Relaxed structures from a DFT study of La on Hf's site in a stack of orthorhombic Hf0.5Zr0.5O2 between TiN(111) electrodes

They can include metastable forms and reference structures, such as a clean host or a free molecule. Learned potentials proposed many of the starting structures, and made any amorphous part.

A periodic cell (Hf35LaN60O144Ti80Zr36, net moment 1 μB), relaxed in r2SCAN:
356
Lattice="15.1531 0 0 0 10.5307 0 -2.4378 1.1262 24.9902" pbc="T T T"
Ti 8.742 0.141 0.011
Ti 11.771 0.072 0.002
Ti 5.637 0.16 0.014
Ti 4.076 2.836 0.046
Ti 10.153 2.756 0.025
Ti 4.093 8.1 0.033
Ti 10.229 8.079 -0.001
Ti 2.663 0.157 0.096
Ti 1.091 2.744 0.054
Ti 2.654 5.417 0.09
Ti 1.091 8.017 0.051
N 10.213 6.287 1.005
N 10.247 1.01 1.092
N 13.249 1.041 1.099
N 4.143 1.067 1.143
N 7.174 1.074 1.062
N 5.639 3.712 1.096
N 8.686 3.686 1.072
N 11.721 3.654 1.071
N 14.734 3.657 1.109
N 4.135 6.329 1.139
N 7.168 6.335 1.077
N 13.234 6.287 1.079
N 8.687 8.928 1.075
N 11.737 8.906 1.097
N 14.748 8.927 1.131
N 5.647 8.972 1.109
N 1.107 1.011 1.153
N 2.592 3.662 1.158
N 1.107 6.28 1.151
N 2.597 8.927 1.16
Ti 10.208 4.568 2.248
Ti 8.687 7.178 2.236
Ti 5.649 1.94 2.282
Ti 8.682 1.92 2.277
Ti 11.736 1.918 2.278
Ti 14.738 1.905 2.329
Ti 1.11 4.543 2.338
Ti 7.179 4.549 2.27
Ti 13.238 4.527 2.284
Ti 4.134 4.562 2.342
Ti 5.652 7.213 2.274
Ti 11.73 7.182 2.267
Ti 14.738 7.162 2.331
Ti 1.097 9.813 2.341
Ti 4.147 9.825 2.338
Ti 7.177 9.816 2.274
Ti 10.21 9.822 2.304
Ti 13.24 9.79 2.3
Ti 2.611 1.934 2.351
Ti 2.61 7.194 2.353
N 5.658 0.185 3.524
N 8.703 0.168 3.508
N 7.181 2.804 3.507
N 10.215 2.795 3.512
N 13.23 2.792 3.548
N 5.655 5.444 3.521
N 8.704 5.434 3.492
N 11.721 5.422 3.512
N 7.187 8.066 3.506
N 10.215 8.051 3.51
N 11.729 10.688 3.535
N 14.74 0.161 3.574
N 1.096 2.791 3.586
N 4.13 2.796 3.567
N 2.612 5.421 3.585
N 14.738 5.421 3.566
N 1.095 8.055 3.585
N 4.132 8.056 3.564
N 13.225 8.051 3.552
N 2.612 10.686 3.582
Ti 7.192 1.016 4.717
Ti 8.71 3.682 4.716
Ti 7.177 6.298 4.707
Ti 10.21 6.324 4.744
Ti 8.703 8.943 4.723
Ti 1.113 1.03 4.848
Ti 4.127 1.034 4.796
Ti 13.209 1.016 4.804
Ti 10.213 1.054 4.759
Ti -0.418 3.676 4.789
Ti 2.629 3.684 4.837
Ti 5.652 3.661 4.761
Ti 11.709 3.674 4.783
Ti 1.12 6.296 4.844
Ti 4.128 6.289 4.811
Ti 13.202 6.281 4.79
Ti -0.417 8.942 4.8
Ti 2.631 8.94 4.832
Ti 5.666 8.938 4.76
Ti 11.709 8.935 4.796
N 5.704 1.929 5.937
N 8.708 1.908 5.929
N 10.21 4.528 5.936
N 7.195 4.563 5.872
N 5.672 7.193 5.937
N 8.7 7.171 5.928
N 10.197 9.8 5.94
N 7.186 9.854 5.907
N -0.435 1.909 6.009
N 2.639 1.881 6.024
N 11.721 1.942 5.97
N 4.162 4.527 6.003
N 1.104 4.552 6.013
N 13.183 4.58 6.002
N 2.629 7.149 6.01
N -0.44 7.175 5.998
N 11.712 7.204 5.968
N 1.092 9.814 6.011
N 4.161 9.802 5.965
N 13.173 9.846 6.012
Ti 7.238 2.85 7.009
Ti 5.739 5.414 7.005
Ti 8.688 5.38 7.043
Ti 7.202 8.105 6.987
Ti 5.65 10.725 7.021
Ti 1.093 2.804 7.143
Ti 4.217 2.775 7.138
Ti 10.223 2.752 7.124
Ti 13.249 2.854 7.099
Ti -0.458 5.411 7.114
Ti 11.634 5.489 7.085
Ti 10.216 8.029 7.121
Ti 4.199 8.08 7.116
Ti 13.237 8.118 7.092
Ti -0.483 10.674 7.13
Ti 8.698 10.67 7.054
Ti 11.617 10.763 7.106
Ti 2.655 5.354 7.199
Ti 1.08 8.068 7.151
Ti 2.672 10.591 7.192
O 5.832 9.003 8.128
O 5.858 3.66 8.182
O 7.174 6.346 8.154
O 1.199 1.102 8.359
O 8.716 3.622 8.429
O 1.137 6.389 8.376
O 4.254 0.937 8.477
O 9.941 1.021 8.485
O -0.566 3.5 8.457
O 9.967 6.268 8.458
O -0.59 8.762 8.453
O 8.708 8.827 8.452
Zr 2.694 2.246 9.53
Zr 10.473 4.489 9.579
Zr 0.715 4.728 9.592
Zr 2.627 7.539 9.562
Zr 10.462 9.772 9.582
Zr 0.703 9.985 9.587
Zr 8.11 1.859 9.721
Zr 13.134 1.771 9.831
Zr 4.979 4.446 9.827
Zr 8.117 7.121 9.764
Zr 13.113 7.07 9.832
Zr 4.852 9.663 9.773
O 6.674 0.599 10.596
O 6.673 3.179 10.701
O 11.764 3.228 10.713
O 6.67 5.839 10.671
O 6.635 8.448 10.683
O 11.732 8.493 10.716
O 11.724 0.592 10.81
O 11.724 5.856 10.798
O 1.428 3.284 10.937
O 1.785 0.729 11.001
O -0.807 5.601 11.021
O 1.772 5.987 11.024
O 1.353 8.568 11.016
O 9.191 0.523 11.081
O 4.041 2.936 11.101
O 9.23 3.142 11.099
O 9.192 5.792 11.065
O -0.805 10.855 11.061
O 3.969 8.193 11.213
O 9.193 8.395 11.16
O -1.068 2.861 11.421
O -1.117 8.104 11.453
O 4.393 5.45 11.592
O 4.378 10.726 11.552
Hf 7.779 4.48 11.945
Hf 7.752 9.761 11.927
Hf 5.544 1.806 11.987
Hf 12.927 4.442 12.05
Hf 5.522 7.1 11.992
Hf 10.593 1.862 12.056
Hf 10.596 7.124 12.061
Hf 12.915 9.713 12.059
Hf 0.497 1.814 12.2
Hf 2.722 4.466 12.174
Hf 0.483 7.078 12.221
Hf 2.716 9.723 12.162
O 6.914 0.684 13.217
O 6.497 3.302 13.22
O 6.926 5.962 13.223
O 6.472 8.593 13.232
O 11.912 0.638 13.314
O 11.544 3.28 13.286
O 11.908 5.9 13.299
O 11.529 8.55 13.287
O 1.464 3.19 13.414
O 1.782 5.807 13.49
O 1.434 8.447 13.495
O 1.773 11.081 13.486
O 8.88 4.012 13.725
O 8.863 9.294 13.734
O 9.545 1.385 13.79
O 9.55 6.643 13.794
O 4.533 6.712 13.839
O -0.594 1.309 13.909
O 4.538 1.395 13.854
O -1.244 3.987 13.875
O 3.808 3.965 13.895
O -0.633 6.552 13.886
O 3.783 9.248 13.923
O -1.244 9.266 13.871
Zr 5.507 4.903 14.495
Zr 7.857 7.535 14.54
Zr 5.467 10.145 14.541
Zr 12.917 2.224 14.645
Zr 7.848 2.262 14.552
Zr 10.527 4.853 14.596
Zr 12.9 7.499 14.617
Zr 10.51 10.128 14.595
Zr 2.836 2.169 14.706
Zr 2.855 7.462 14.732
Zr 0.401 4.822 14.779
Zr 0.418 10.077 14.772
O 6.894 0.847 15.828
O 6.528 3.512 15.806
O 6.993 6.135 15.832
O 6.5 8.752 15.833
O 11.877 0.864 15.895
O 1.319 3.376 15.949
O 11.522 3.497 15.875
O 11.895 6.136 15.881
O 11.524 8.768 15.872
O 1.809 0.852 16.027
O 1.631 6.264 15.952
O 1.442 8.81 16.064
O 4.628 5.56 16.18
O 3.93 2.718 16.335
O 8.891 2.836 16.335
O 8.898 8.112 16.331
O 9.54 5.43 16.393
O -1.238 8.103 16.394
O 4.5 10.642 16.351
O 9.5 10.722 16.379
O -1.277 2.795 16.468
O -0.635 5.446 16.512
O 3.828 8.079 16.459
O -0.623 10.734 16.484
Hf 5.537 1.867 17.087
Hf 10.52 1.919 17.136
Hf 7.84 4.541 17.106
Hf 5.546 7.17 17.068
Hf 10.526 7.178 17.123
Hf 7.841 9.799 17.116
Hf 12.855 4.536 17.183
Hf 2.834 9.826 17.239
Hf 12.856 9.816 17.168
Hf 0.439 1.912 17.267
La 2.884 4.631 17.288
Hf 0.374 7.221 17.301
O 6.503 3.245 18.38
O 11.479 3.283 18.447
O 6.83 5.911 18.407
O 11.827 5.913 18.441
O 6.485 8.522 18.428
O 11.486 8.554 18.429
O 6.849 11.15 18.433
O 1.744 11.095 18.542
O 11.844 11.178 18.452
O 1.42 8.507 18.611
O 4.41 1.264 18.731
O 1.376 3.153 18.702
O 1.603 5.958 18.67
O 4.347 6.504 18.683
O 9.47 1.401 18.886
O -1.303 4.002 18.947
O 8.813 4.013 18.937
O 9.466 6.649 18.869
O -1.276 9.258 18.904
O 8.829 9.275 18.896
O -0.652 1.343 19.018
O -0.721 6.625 19.017
O 3.833 9.168 18.952
O 3.922 3.801 19.209
Zr 7.822 2.232 19.721
Zr 12.855 2.255 19.718
Zr 5.495 4.891 19.699
Zr 10.466 4.898 19.695
Zr 7.837 7.488 19.697
Zr 12.819 7.534 19.727
Zr 5.444 10.14 19.66
Zr 10.461 10.166 19.704
Zr 2.894 2.114 19.825
Zr 0.338 4.813 19.847
Zr 2.853 7.414 19.777
Zr 0.363 10.095 19.79
O 6.401 3.525 21.017
O 11.386 3.549 21.075
O 4.207 5.769 21.125
O 6.764 6.144 21.096
O 1.711 6.224 21.14
O 11.857 6.178 21.069
O 6.398 8.777 21.074
O 11.407 8.83 21.071
O 4.169 11.021 21.107
O 6.728 11.409 21.08
O 1.672 11.468 21.083
O 11.88 11.452 21.085
O 1.374 3.609 21.306
O 8.897 8.196 21.343
O 1.373 8.857 21.253
O -1.282 2.994 21.416
O 9.386 5.617 21.391
O -1.28 8.259 21.414
O 9.402 10.907 21.372
O 8.821 2.917 21.478
O -0.746 5.544 21.528
O 3.827 8.318 21.47
O -0.734 10.805 21.508
O 3.783 2.989 21.64
Hf 7.873 9.799 22.117
Hf 0.258 1.959 22.183
Hf 5.347 1.964 22.234
Hf 7.865 4.606 22.174
Hf 0.251 7.218 22.194
Hf 5.332 7.228 22.222
Hf 2.814 9.964 22.224
Hf 10.465 2.006 22.261
Hf 12.759 4.644 22.287
Hf 2.841 4.735 22.263
Hf 10.446 7.258 22.278
Hf 12.787 9.902 22.268
O 12.204 3.036 23.638
O 11.075 5.648 23.597
O 4.601 5.674 23.63
O 12.224 8.307 23.637
O 10.98 10.942 23.625
O 6.329 3.045 23.681
O 1.635 5.729 23.719
O 1.637 11.018 23.687
O 4.719 11.051 23.653
O 7.755 10.995 23.768
O 0.199 3.037 23.88
O 0.212 8.318 23.876
Ti 10.782 3.918 24.927
Ti 4.727 4.011 24.945
Ti 9.313 6.496 24.924
Ti 6.191 6.569 24.934
Ti 10.84 9.193 24.942
Ti 4.681 9.268 24.933
Ti 12.323 1.29 24.973
Ti 3.221 6.582 24.983
Ti 12.339 6.563 24.963

A periodic cell (Hf35LaN60O144Ti80Zr36, net moment 1.1 μB), relaxed in r2SCAN:
356
Lattice="15.1531 0 0 0 10.5307 0 -2.4378 1.1262 24.9902" pbc="T T T"
Ti 8.741 0.142 0.01
Ti 11.771 0.072 0
Ti 5.637 0.162 0.011
Ti 4.074 2.837 0.044
Ti 10.152 2.756 0.023
Ti 1.09 8.017 0.049
Ti 4.092 8.101 0.031
Ti 10.229 8.08 -0.002
Ti 2.663 0.158 0.093
Ti 1.089 2.744 0.052
Ti 2.654 5.418 0.088
N 10.213 6.288 1.003
N 10.247 1.011 1.09
N 13.248 1.042 1.097
N 4.142 1.068 1.142
N 7.173 1.075 1.061
N 5.638 3.713 1.095
N 8.685 3.688 1.07
N 11.719 3.655 1.069
N 14.733 3.658 1.107
N 1.107 6.281 1.149
N 4.134 6.33 1.137
N 7.168 6.335 1.076
N 13.233 6.288 1.077
N 8.686 8.929 1.074
N 11.736 8.907 1.096
N 14.747 8.928 1.13
N 5.646 8.973 1.107
N 1.107 1.012 1.151
N 2.591 3.663 1.156
N 2.596 8.929 1.158
Ti 10.208 4.569 2.247
Ti 8.686 7.179 2.234
Ti 2.611 1.935 2.349
Ti 5.649 1.94 2.28
Ti 8.681 1.921 2.276
Ti 11.735 1.919 2.276
Ti 14.738 1.905 2.328
Ti 1.109 4.544 2.337
Ti 7.178 4.549 2.268
Ti 13.238 4.528 2.283
Ti 4.134 4.564 2.339
Ti 5.651 7.214 2.273
Ti 11.73 7.184 2.265
Ti 14.738 7.163 2.33
Ti 1.096 9.815 2.339
Ti 4.146 9.827 2.336
Ti 7.177 9.817 2.272
Ti 10.209 9.823 2.303
Ti 13.24 9.791 2.299
Ti 2.609 7.196 2.351
N 5.658 0.186 3.522
N 8.703 0.169 3.507
N 11.728 0.158 3.533
N 7.18 2.805 3.505
N 10.214 2.796 3.511
N 13.229 2.793 3.546
N 5.655 5.445 3.519
N 8.703 5.434 3.49
N 11.72 5.423 3.511
N 7.186 8.067 3.504
N 10.215 8.051 3.508
N 14.739 0.162 3.572
N 1.095 2.792 3.583
N 4.13 2.797 3.565
N 2.612 5.422 3.583
N 14.737 5.422 3.564
N 1.095 8.056 3.583
N 4.132 8.057 3.562
N 13.225 8.052 3.55
N 2.612 10.687 3.58
Ti 7.192 1.017 4.716
Ti 8.709 3.682 4.714
Ti 7.177 6.3 4.705
Ti 10.209 6.325 4.742
Ti 8.702 8.943 4.722
Ti 1.112 1.031 4.845
Ti 4.127 1.035 4.794
Ti 13.208 1.017 4.803
Ti 10.213 1.054 4.757
Ti -0.418 3.678 4.787
Ti 2.629 3.684 4.835
Ti 5.652 3.662 4.759
Ti 11.708 3.675 4.781
Ti 1.12 6.297 4.842
Ti 4.128 6.29 4.809
Ti 13.202 6.282 4.788
Ti -0.417 8.943 4.798
Ti 2.631 8.941 4.83
Ti 5.665 8.939 4.758
Ti 11.709 8.936 4.794
N 5.704 1.93 5.936
N 8.707 1.908 5.928
N 10.209 4.528 5.935
N 7.195 4.564 5.87
N 5.673 7.194 5.935
N 8.7 7.171 5.926
N 10.196 9.8 5.939
N 7.185 9.854 5.905
N -0.435 1.911 6.008
N 2.638 1.882 6.021
N 11.721 1.943 5.968
N 4.161 4.528 6
N 1.103 4.554 6.011
N 13.182 4.58 6.001
N -0.44 7.177 5.997
N 2.629 7.15 6.008
N 11.712 7.205 5.966
N 1.092 9.815 6.01
N 4.161 9.803 5.963
N 13.173 9.847 6.01
Ti 7.237 2.851 7.008
Ti 5.738 5.415 7.004
Ti 8.688 5.381 7.041
Ti 7.202 8.107 6.985
Ti 5.651 10.726 7.019
Ti 1.092 2.805 7.142
Ti 4.216 2.775 7.135
Ti 10.222 2.75 7.121
Ti 13.249 2.855 7.097
Ti -0.46 5.414 7.114
Ti 11.633 5.49 7.084
Ti 10.216 8.028 7.118
Ti 1.078 8.069 7.148
Ti 4.198 8.081 7.113
Ti 13.237 8.119 7.09
Ti -0.484 10.677 7.13
Ti 8.697 10.671 7.052
Ti 11.617 10.764 7.105
Ti 2.655 5.356 7.195
Ti 2.672 10.595 7.189
O 5.832 9.003 8.127
O 5.857 3.661 8.18
O 7.174 6.346 8.152
O 1.201 1.104 8.355
O 8.717 3.622 8.428
O 1.14 6.389 8.372
O 4.254 0.936 8.476
O 9.941 1.02 8.483
O -0.566 3.501 8.454
O 9.968 6.267 8.456
O -0.589 8.762 8.45
O 8.709 8.827 8.45
Zr 2.694 2.249 9.53
Zr 10.473 4.487 9.578
Zr 0.714 4.73 9.589
Zr 2.625 7.539 9.561
Zr 10.463 9.77 9.58
Zr 0.704 9.988 9.584
Zr 8.11 1.857 9.72
Zr 13.136 1.763 9.829
Zr 4.976 4.442 9.826
Zr 8.116 7.12 9.764
Zr 13.113 7.062 9.83
Zr 4.849 9.663 9.771
O 6.674 0.597 10.595
O 6.672 3.177 10.7
O 11.762 3.224 10.71
O 6.669 5.838 10.67
O 6.634 8.447 10.682
O 11.731 8.489 10.713
O 11.725 0.588 10.808
O 11.724 5.852 10.797
O 1.423 3.284 10.937
O 1.786 0.729 11
O -0.807 5.596 11.023
O 1.772 5.988 11.022
O 1.351 8.568 11.016
O 9.191 0.521 11.078
O 4.039 2.933 11.104
O 9.229 3.141 11.098
O 9.191 5.79 11.062
O -0.805 10.85 11.061
O 3.968 8.191 11.209
O 9.192 8.393 11.158
O -1.071 2.854 11.421
O 14.034 8.098 11.453
O 4.392 5.447 11.591
O 4.378 10.723 11.552
Hf 7.778 4.478 11.943
Hf 7.752 9.759 11.926
Hf 5.544 1.804 11.986
Hf 12.927 4.437 12.047
Hf 5.521 7.099 11.99
Hf 10.594 1.86 12.053
Hf 10.596 7.121 12.059
Hf 12.915 9.709 12.056
Hf 0.497 1.813 12.199
Hf 2.72 4.464 12.171
Hf 0.483 7.077 12.221
Hf 2.715 9.721 12.161
O 6.914 0.682 13.216
O 6.496 3.301 13.219
O 6.926 5.96 13.221
O 6.472 8.591 13.231
O 11.911 0.636 13.312
O 11.543 3.278 13.284
O 11.907 5.897 13.297
O 11.528 8.548 13.285
O 1.464 3.187 13.414
O 1.78 5.803 13.488
O 1.435 8.444 13.494
O 1.772 11.078 13.485
O 8.879 4.011 13.723
O 8.863 9.293 13.732
O 9.545 1.384 13.788
O 9.549 6.641 13.791
O 4.533 6.711 13.835
O -0.594 1.307 13.91
O 4.538 1.394 13.854
O -1.245 3.985 13.873
O 3.808 3.964 13.894
O -0.633 6.551 13.887
O 3.782 9.247 13.923
O -1.244 9.263 13.869
Zr 5.506 4.901 14.492
Zr 7.857 7.533 14.539
Zr 5.467 10.143 14.539
Zr 12.917 2.222 14.644
Zr 7.848 2.261 14.551
Zr 10.527 4.852 14.594
Zr 12.899 7.497 14.616
Zr 10.51 10.126 14.593
Zr 2.836 2.168 14.705
Zr 2.858 7.46 14.733
Zr 0.4 4.82 14.777
Zr 0.417 10.075 14.771
O 6.894 0.846 15.826
O 6.527 3.513 15.805
O 6.992 6.133 15.831
O 6.5 8.751 15.832
O 11.877 0.862 15.893
O 1.319 3.375 15.948
O 11.522 3.495 15.874
O 11.894 6.135 15.879
O 1.63 6.262 15.95
O 11.524 8.766 15.87
O 1.809 0.85 16.026
O 1.441 8.808 16.064
O 4.623 5.563 16.175
O 3.931 2.718 16.334
O 8.89 2.835 16.333
O 8.898 8.111 16.329
O 4.5 10.642 16.349
O 9.539 5.429 16.39
O -1.238 8.102 16.393
O 9.499 10.72 16.377
O -1.277 2.794 16.466
O -0.635 5.444 16.512
O 3.828 8.079 16.459
O -0.623 10.732 16.483
Hf 5.537 1.865 17.086
Hf 10.52 1.918 17.135
Hf 7.841 4.54 17.105
Hf 5.546 7.168 17.067
Hf 10.526 7.176 17.122
Hf 7.841 9.798 17.116
Hf 12.856 4.534 17.182
Hf 2.833 9.826 17.236
Hf 12.855 9.815 17.166
Hf 0.438 1.911 17.265
La 2.884 4.63 17.285
Hf 0.374 7.22 17.298
O 6.503 3.243 18.379
O 11.479 3.281 18.446
O 6.829 5.909 18.405
O 11.827 5.911 18.439
O 6.484 8.521 18.427
O 11.486 8.552 18.428
O 6.848 11.148 18.432
O 1.744 11.095 18.541
O 11.843 11.177 18.45
O 1.419 8.506 18.61
O 4.41 1.263 18.731
O 1.375 3.153 18.7
O 1.604 5.958 18.668
O 4.347 6.503 18.683
O 9.469 1.399 18.884
O -1.303 4.001 18.947
O 8.813 4.01 18.935
O 9.466 6.647 18.866
O -1.278 9.257 18.904
O 8.83 9.273 18.894
O -0.652 1.341 19.016
O -0.721 6.623 19.015
O 3.832 9.168 18.951
O 3.922 3.8 19.207
Zr 7.821 2.23 19.72
Zr 12.855 2.253 19.716
Zr 5.493 4.889 19.699
Zr 10.466 4.896 19.693
Zr 7.837 7.486 19.696
Zr 12.821 7.532 19.726
Zr 5.443 10.138 19.659
Zr 10.461 10.164 19.702
Zr 2.892 2.113 19.824
Zr 0.338 4.812 19.845
Zr 2.85 7.414 19.775
Zr 0.362 10.094 19.788
O 6.401 3.524 21.016
O 11.384 3.548 21.075
O 4.209 5.764 21.126
O 6.764 6.143 21.095
O 1.71 6.222 21.138
O 11.856 6.177 21.067
O 6.398 8.775 21.073
O 11.406 8.829 21.071
O 4.168 11.019 21.108
O 6.727 11.408 21.079
O 1.671 11.466 21.082
O 11.879 11.45 21.083
O 1.373 3.607 21.305
O 8.896 8.196 21.342
O 1.372 8.855 21.251
O -1.284 2.991 21.416
O 9.384 5.617 21.389
O -1.281 8.256 21.414
O 9.401 10.906 21.37
O 8.821 2.917 21.476
O -0.747 5.542 21.525
O 3.826 8.315 21.469
O -0.735 10.803 21.505
O 3.782 2.987 21.638
Hf 7.872 9.798 22.116
Hf 0.257 1.955 22.183
Hf 5.346 1.963 22.233
Hf 7.864 4.605 22.174
Hf 0.25 7.215 22.194
Hf 5.333 7.225 22.221
Hf 2.813 9.961 22.223
Hf 10.463 2.005 22.258
Hf 12.759 4.643 22.286
Hf 2.84 4.732 22.262
Hf 10.446 7.257 22.274
Hf 12.786 9.901 22.268
O 12.204 3.037 23.638
O 4.599 5.674 23.63
O 11.073 5.65 23.596
O 12.225 8.307 23.637
O 10.979 10.942 23.623
O 6.328 3.045 23.68
O 1.634 5.73 23.718
O 1.638 11.018 23.686
O 4.72 11.051 23.653
O 7.755 10.996 23.766
O 0.198 3.038 23.878
O 0.211 8.319 23.873
Ti 10.782 3.92 24.925
Ti 4.725 4.011 24.943
Ti 9.314 6.497 24.922
Ti 6.19 6.57 24.932
Ti 10.84 9.195 24.941
Ti 4.681 9.269 24.932
Ti 12.323 1.292 24.971
Ti 3.221 6.583 24.981
Ti 12.339 6.565 24.961
